Relaxed structures from a DFT study of the aqueous cleavage of the Si-N bond of Si(NH2)2(OH)-N(SiH3)2 (a cluster model of silicon nitride) by HF with H3O⁺; 3 further explicit waters, its parts already together

They can include metastable forms and fragments. Learned potentials proposed many of the starting structures.

The reactants' complex (1 F, 21 H, 3 N, 5 O and 3 Si atoms, charge +1, singlet), relaxed in B3LYP-D4 in a continuum of water:
33
pbc="F F F"
N -1.487 -1.393 0.467
Si -0.105 -0.25 0.797
N -0.653 1.206 -0.107
O 1.215 -0.838 0.149
N 0.076 0.04 2.446
Si 1.64 -0.276 3.212
Si -1.227 0.627 3.476
F 1.46 -1.55 -2.148
O 1.284 0.842 -3.197
O -1.093 -2.1 -2.187
O 1.541 2.58 -1.089
O -1.453 0.625 -2.686
H -1.447 -2.227 1.072
H -1.441 -1.744 -0.533
H -1.054 0.973 -1.066
H 0.177 1.826 -0.33
H 1.347 -1.152 -0.848
H 2 -1.707 3.106
H 2.7 0.559 2.606
H 1.456 0.094 4.635
H -1.538 -0.369 4.526
H -0.846 1.911 4.104
H -2.401 0.818 2.588
H -1.354 1.785 0.374
H 1.758 0.917 -4.039
H -0.554 0.791 -3.051
H 1.434 -0.087 -2.874
H -0.104 -2.03 -2.282
H 2.371 2.424 -0.612
H -2.424 -0.985 0.598
H 1.584 1.994 -1.885
H -1.356 -2.95 -2.569
H -1.509 -0.355 -2.654

The products' complex (1 F, 21 H, 3 N, 5 O and 3 Si atoms, charge +1, singlet), relaxed in B3LYP-D4 in a continuum of water:
33
pbc="F F F"
N 1.477 -3.146 -0.202
Si 1.16 -1.243 -0.5
N 0.987 0.629 -0.878
O 1.038 -1.07 1.125
N -1.638 1.576 0.5
Si -2.779 0.268 0.449
Si -1.847 3.177 -0.135
F 2.661 -1.191 -1.166
O -0.108 -1.524 -1.502
O 0.713 1.334 2.334
O 2.588 2.557 0.746
O -1.242 -3.987 -1.613
H 1.666 -3.66 -1.069
H 2.285 -3.296 0.41
H 1.682 1.229 -0.406
H 1.064 0.814 -1.882
H 0.903 -0.188 1.556
H -2.123 -0.951 0.974
H -3.213 0.058 -0.954
H -4.001 0.523 1.262
H -2.443 4.124 0.844
H -0.531 3.724 -0.553
H -2.749 3.079 -1.308
H -0.926 -4.547 -2.34
H 3.524 2.475 0.989
H 1.416 1.875 1.904
H -0.504 -2.427 -1.572
H 0.908 1.343 3.283
H -2.201 -3.926 -1.75
H 0.682 -3.611 0.247
H 2.47 3.489 0.505
H 0.058 0.972 -0.583
H -0.976 1.521 1.287

An intermediate (1 F, 21 H, 3 N, 5 O and 3 Si atoms, charge +1, singlet), relaxed in B3LYP-D4 in a continuum of water:
33
pbc="F F F"
N -0.758 -2.123 1.622
Si -0.18 -0.409 0.894
N 0.018 1.353 0.101
O -0.117 -1.146 -0.573
N 1.269 -0.327 1.846
Si 1.213 0.327 3.464
Si 2.752 -0.9 1.124
F -1.513 0.209 1.624
O -2.374 1.515 -1.621
O -0.459 2.044 -3.498
O -2.704 -1.206 -1.723
O 1.031 -0.083 -2.689
H -0.071 -2.861 1.442
H -0.906 -2.098 2.636
H 0.087 2.089 0.811
H -0.801 1.58 -0.49
H 0.301 -0.693 -1.367
H 0.803 1.754 3.442
H 2.554 0.207 4.076
H 0.223 -0.415 4.286
H 2.965 -0.249 -0.194
H 2.711 -2.368 0.903
H 3.879 -0.573 2.026
H 0.849 1.44 -0.492
H -2.729 -1.59 -2.613
H -1.203 1.944 -2.854
H -3.21 1.997 -1.544
H -0.062 2.905 -3.296
H 1.924 0.211 -2.453
H -1.641 -2.443 1.209
H -2.611 0.557 -1.701
H 0.557 0.732 -3.002
H -1.796 -1.379 -1.395

An intermediate (1 F, 21 H, 3 N, 5 O and 3 Si atoms, charge +1, singlet), relaxed in B3LYP-D4 in a continuum of water:
33
pbc="F F F"
N -0.839 0.551 1.471
Si -0.049 0.717 -0.067
N -1.489 2.029 -0.57
O -0.507 -0.081 -1.447
N 1.185 1.951 -0.296
Si 1.941 2.076 -1.852
Si 1.662 2.896 1.077
F 1.079 -0.532 0.375
O -1.075 -3.384 0.461
O 0.036 -2.803 -1.851
O -2.691 -1.526 1.068
O 0.862 -2.677 1.973
H -1.779 -2.643 0.661
H -1.425 1.298 1.838
H -1.349 2.365 -1.527
H -1.512 2.861 0.028
H 0.952 -3.123 -1.894
H 2.569 0.795 -2.268
H 2.99 3.122 -1.799
H 0.956 2.446 -2.903
H 2.214 2.052 2.17
H 2.696 3.873 0.664
H 0.503 3.638 1.641
H -2.427 1.617 -0.543
H -0.164 -0.989 -1.574
H -0.701 -3.211 -0.461
H -0.293 -3.197 1.105
H 1.655 -3.235 1.928
H -0.312 0.123 2.231
H -3.292 -1.269 0.35
H -2.083 -0.743 1.204
H 1.078 -1.863 1.464
H -0.391 -3.137 -2.657

An intermediate (1 F, 21 H, 3 N, 5 O and 3 Si atoms, charge +1, singlet), relaxed in B3LYP-D4 in a continuum of water:
33
pbc="F F F"
N 1.415 0.093 -1.474
Si -0.364 0.184 -0.701
N -2.195 0.05 -0.059
O -0.519 -1.736 -1.041
N -0.295 1.965 -0.484
Si -0.771 3.011 -1.778
Si 0.227 2.568 1.053
F -0.986 0.288 -2.278
O 0.278 -0.222 0.821
O 2.646 -1.432 1.252
O -1.235 -1.817 2.444
O 1.298 -3.339 -0.136
H 1.467 0.601 -2.361
H 1.743 -0.859 -1.664
H -2.503 -0.914 0.095
H -2.854 0.468 -0.724
H -0.708 -1.991 -1.959
H -2.199 2.849 -2.161
H -0.59 4.424 -1.356
H 0.046 2.813 -3.005
H 0.152 4.054 1.02
H 1.634 2.221 1.383
H -0.635 2.126 2.181
H -2.322 0.547 0.827
H 2.772 -1.558 2.204
H -0.746 -2.636 2.62
H -0.277 -0.766 1.427
H 1.821 -0.888 1.163
H 1.865 -2.767 0.444
H 2.109 0.519 -0.851
H -1.401 -1.439 3.322
H 0.175 -2.382 -0.666
H 0.951 -4.036 0.442

An intermediate (1 F, 21 H, 3 N, 5 O and 3 Si atoms, charge +1, singlet), relaxed in B3LYP-D4 in a continuum of water:
33
pbc="F F F"
N -2.277 0.289 0.611
Si -0.656 0.298 -0.494
N 0.914 0.245 -1.66
O -0.681 -1.504 -0.458
N -0.677 2.119 -0.571
Si -1.506 2.908 -1.863
Si 0.128 2.998 0.68
F -1.653 0.194 -1.886
O 0.386 0.287 0.898
O 2.815 -0.873 0.817
O 0.718 -4.601 1.886
O 1.31 -2.846 0.019
H -3.09 0.588 0.064
H -2.212 0.932 1.405
H 1.68 0.816 -1.291
H 0.696 0.617 -2.588
H -1.2 -1.901 -1.172
H -2.973 2.653 -1.876
H -1.335 4.38 -1.731
H -0.979 2.542 -3.206
H -0.082 4.453 0.437
H 1.602 2.799 0.715
H -0.406 2.731 2.043
H 1.291 -0.696 -1.803
H 3.192 -0.937 1.707
H 1.438 -5.227 2.066
H 0.048 -0.178 1.675
H 1.995 -0.318 0.911
H 1.989 -2.179 0.367
H -2.502 -0.635 0.989
H 0.522 -4.196 2.747
H 0.398 -2.26 -0.193
H 1.109 -3.503 0.756

An intermediate (1 F, 21 H, 3 N, 5 O and 3 Si atoms, charge +1, singlet), relaxed in B3LYP-D4 in a continuum of water:
33
pbc="F F F"
N 1.717 -2.183 0.637
Si 0.442 -0.7 0.553
N 1.979 0.48 0.317
O 0.359 -0.775 -1.156
N -0.734 0.904 0.639
Si -2.399 0.573 0.009
Si -0.754 1.738 2.247
F 0.679 -0.539 2.235
O -0.914 -1.744 0.763
O -1.39 -3.066 -1.548
O 0.672 2.851 -0.97
O 0.259 1.16 -3.036
H 2.479 -2.042 1.309
H 1.237 -3.042 0.925
H 1.737 1.408 -0.059
H 2.651 0.087 -0.35
H -0.873 -3.884 -1.588
H -2.373 -0.284 -1.183
H -2.942 1.903 -0.355
H -3.204 0.01 1.111
H 0.617 2.166 2.579
H -1.364 0.858 3.258
H -1.612 2.934 2.064
H 2.487 0.643 1.191
H 0.238 3.715 -1.019
H -0.191 -1.503 -1.503
H -1.124 -1.984 1.676
H -1.344 -2.781 -0.604
H 0.328 0.419 -2.379
H 2.148 -2.384 -0.271
H -0.333 1.619 -0.009
H 1.004 1.036 -3.643
H 0.518 2.406 -1.842
